Relaxed point defects in Cd2Ca3O5 (C2/m)

Each is one defect in a periodic cell, named by the atoms that it adds and removes. Nearby atoms may have rearranged, and its site needn't be the most stable one. Unless it was free, the lattice is the bulk crystal's, which may come from another functional.

One interstitial H atom (Ca18Cd12HO30, charge -1), loosely relaxed in r2SCAN+rVV10:
61
Lattice="-7.7733 0 5.4127 0.9712 8.4127 5.4116 -0.9712 8.4127 -5.4116" pbc="T T T"
O -2.601 8.413 -3.825
Ca -1.895 10.135 -2.65
Ca -1.896 6.692 -2.65
O -3.878 6.732 -1.377
O -3.877 10.094 -1.377
O -0.95 5.002 -1.34
O -0.934 8.413 -1.302
O -0.95 11.824 -1.339
Cd -0.008 3.354 0.025
Cd -2.919 5.026 -0.005
Cd -5.835 6.735 -0.025
Ca -8.734 8.413 0.035
Ca -2.921 8.413 -0.009
Cd -5.834 10.091 -0.025
Cd -2.919 11.801 -0.005
Cd -0.008 13.473 0.024
O -4.874 5.028 1.338
O -1.948 6.705 1.328
O -4.89 8.413 1.307
O -1.948 10.12 1.328
O -4.874 11.798 1.339
O -1.962 3.347 1.373
O -7.747 6.716 1.382
O -7.747 10.111 1.382
O -1.962 13.479 1.373
Ca -3.915 6.693 2.644
Ca -3.915 10.132 2.643
Ca -3.9 3.363 2.721
Ca -6.794 5.04 2.712
Ca -0.993 5.06 2.712
Ca -6.793 8.413 2.715
Ca -1.005 8.413 2.672
Ca -6.795 11.788 2.712
Ca -0.993 11.765 2.711
Ca -3.9 13.464 2.72
O -3.029 8.411 3.687
O -5.82 6.736 4.039
O -5.82 10.091 4.037
O -5.842 3.374 4.075
O -2.914 5.064 4.056
O -0.035 6.757 4.06
O -0.035 10.069 4.06
O -2.915 11.762 4.056
O -5.842 13.452 4.075
Cd -4.873 5.055 5.422
Cd -7.744 6.729 5.429
Cd -1.947 6.762 5.418
Ca -4.761 8.415 5.402
Cd -7.744 10.097 5.429
Cd -1.947 10.068 5.416
Cd -4.874 11.771 5.421
H -2.676 8.414 5.922
O -6.839 5.037 6.8
O -6.769 8.413 6.784
O -6.84 11.79 6.8
O -4.004 6.633 6.858
O -4.006 10.196 6.86
Ca -2.872 8.413 8.041
Ca -5.86 6.719 8.143
Ca -5.861 10.106 8.143
O -4.864 8.413 9.435

One interstitial H atom (Ca18Cd12HO30, atomic moments summing to 0.7 μB), loosely relaxed in r2SCAN+rVV10:
61
Lattice="-7.7733 0 5.4127 0.9712 8.4127 5.4116 -0.9712 8.4127 -5.4116" pbc="T T T"
O -2.902 8.422 -4.049
Ca -1.959 6.715 -2.725
Ca -1.945 10.128 -2.718
O -0.987 5.047 -1.372
O -3.884 6.748 -1.38
O -1.016 8.45 -1.41
O -3.879 10.096 -1.383
O -0.959 11.782 -1.362
Cd -0.088 3.234 -0.089
Cd -0.076 6.86 -0.084
Cd -2.906 5.045 -0.008
Cd -5.822 6.731 0.009
Ca -2.94 8.427 -0.012
Cd -5.836 10.117 -0.002
Cd -2.896 11.76 -0.002
Ca 0.002 16.812 0.004
O -1.948 3.365 1.353
O -4.862 5.046 1.366
O -7.783 6.739 1.376
O -1.952 6.746 1.356
O -4.847 8.419 1.367
O -7.785 10.089 1.372
O -1.949 10.074 1.363
O -4.848 11.78 1.376
O -1.953 13.457 1.353
Ca -3.878 0.008 2.707
Ca -3.89 3.349 2.682
Ca -6.803 5.055 2.733
Ca -1.012 5.056 2.731
Ca -3.891 6.723 2.683
Ca -6.801 8.414 2.686
Ca -0.975 8.393 2.69
Ca -3.878 10.101 2.706
Ca -0.985 11.764 2.683
Ca -3.887 13.467 2.714
Ca -6.763 11.721 2.753
O -5.826 3.362 4.048
O -2.886 5.046 4.01
O 0.017 6.738 4.038
O -5.822 6.751 4.033
O -2.93 8.399 4.032
O -0.012 10.036 3.995
O -5.813 10.063 4.049
O -2.915 11.77 4.04
O -5.82 13.456 4.06
Cd -4.704 5.041 5.346
Cd -1.923 6.749 5.41
Ca -4.861 8.392 5.405
Cd -7.767 10.11 5.417
Cd -1.973 10.08 5.4
Cd -4.85 11.784 5.421
Cd -7.765 13.46 5.414
H -6.799 5.022 6.024
O -3.885 6.742 6.789
O -6.783 8.403 6.781
O -3.899 10.075 6.778
O -6.805 11.781 6.779
O -6.785 5.047 6.996
Ca -5.827 10.113 8.099
Ca -5.787 6.759 8.166
O -4.866 8.429 9.459

One interstitial H atom (Ca36Cd24HO60, charge +1), relaxed in r2SCAN+rVV10:
121
Lattice="-8.7445 -8.4127 0.0011 -8.7445 8.4127 0.0011 -7.7721 0 -10.8225" pbc="T T T"
Cd -19.435 -3.366 -10.814
Ca -13.602 -0.002 -10.815
Cd -22.347 1.685 -10.816
Cd -10.724 1.659 -10.82
Cd -13.601 3.37 -10.82
H -15.54 -3.382 -10.361
O -15.565 -6.734 -9.456
O -18.454 -5.05 -9.458
O -12.629 -5.035 -9.458
O -18.456 -1.663 -9.454
O -9.697 0.002 -9.455
O -18.457 1.674 -9.453
O -15.546 3.373 -9.458
O -18.462 5.045 -9.464
O -12.627 5.046 -9.459
O -15.545 -3.365 -9.391
O -12.633 -1.685 -9.449
O -21.367 0.009 -9.447
O -15.537 -0.007 -9.448
O -12.641 1.668 -9.445
O -15.552 6.734 -9.449
Ca -14.548 -5.097 -8.081
Ca -17.537 -3.355 -8.08
Ca -11.646 -3.358 -8.098
Ca -20.413 -1.692 -8.115
Ca -14.544 -1.659 -8.078
Ca -8.743 -1.703 -8.109
Ca -17.491 0.01 -8.101
Ca -11.645 0.002 -8.11
Ca -20.391 1.699 -8.11
Ca -14.576 1.712 -8.112
Ca -8.749 1.691 -8.101
Ca -17.485 3.362 -8.106
Ca -11.668 3.353 -8.113
Ca -14.573 5.056 -8.113
Ca -14.575 8.4 -8.114
O -13.592 -6.747 -6.783
O -16.508 -5.038 -6.788
O -10.682 -5.046 -6.764
O -13.603 -3.369 -6.781
O -16.501 -1.678 -6.794
O -10.679 -1.674 -6.775
O -19.443 -0.002 -6.781
O -13.611 0.009 -6.782
O -7.782 -0.002 -6.778
O -16.508 1.678 -6.776
O -10.68 1.677 -6.779
O -13.602 3.37 -6.769
O -16.515 5.047 -6.764
O -10.694 5.047 -6.776
O -13.598 6.736 -6.781
Cd -12.624 -5.047 -5.404
Cd -15.539 -3.367 -5.411
Cd -9.707 -3.367 -5.4
Cd -18.459 -1.678 -5.412
Cd -12.624 -1.682 -5.402
Cd -6.801 -1.685 -5.405
Ca -15.546 0.004 -5.402
Ca -9.713 -0.002 -5.406
Cd -18.457 1.682 -5.404
Cd -12.63 1.683 -5.412
Cd -6.801 1.679 -5.407
Cd -15.547 3.37 -5.404
Cd -9.714 3.365 -5.413
Cd -12.635 5.047 -5.41
Ca -12.633 8.41 -5.415
O -14.568 -5.049 -4.052
O -11.664 3.368 -4.059
O -8.736 5.046 -4.062
O -11.667 -6.741 -4.041
O -8.745 -5.045 -4.025
O -11.652 -3.37 -4.038
O -14.571 -1.675 -4.042
O -8.75 -1.675 -4.018
O -17.473 -0.004 -4.041
O -11.647 -0.001 -4.039
O -5.817 -0.004 -4.029
O -14.581 1.677 -4.03
O -8.746 1.679 -4.043
O -14.583 5.044 -4.03
O -11.668 6.736 -4.048
Ca -10.698 -5.064 -2.714
Ca -13.6 -3.36 -2.702
Ca -7.774 -3.357 -2.684
Ca -16.505 -1.698 -2.708
Ca -10.697 -1.695 -2.711
Ca -4.855 -1.697 -2.718
Ca -13.599 -0.002 -2.704
Ca -7.77 0.01 -2.715
Ca -16.51 1.687 -2.712
Ca -10.694 1.709 -2.721
Ca -4.855 1.7 -2.704
Ca -13.598 3.355 -2.718
Ca -7.763 3.358 -2.711
Ca -10.671 5.053 -2.729
Ca -10.691 8.399 -2.72
O -9.731 -6.788 -1.403
O -12.62 -5.049 -1.352
O -12.617 -1.676 -1.364
O -15.553 0.005 -1.366
O -9.757 0.044 -1.401
O -3.906 -0.016 -1.37
O -12.632 1.691 -1.37
O -6.795 1.667 -1.367
O -9.703 3.372 -1.372
O -12.571 5.045 -1.405
O -6.792 5.044 -1.362
O -9.7 6.73 -1.383
O -6.821 -5.01 -1.288
O -9.678 -3.367 -1.289
O -6.814 -1.706 -1.305
Cd -8.859 -5.227 -0.057
Cd -5.61 -3.365 -0.054
Cd -8.845 -1.499 -0.053
Cd -14.573 -1.684 0.002
Cd -2.874 -1.67 -0.004
Ca -11.689 0.021 -0.002
Cd -8.735 1.723 0
Cd -11.621 3.353 -0.001
Cd -8.736 5.048 -0.003
Ca -8.739 8.374 -0.007
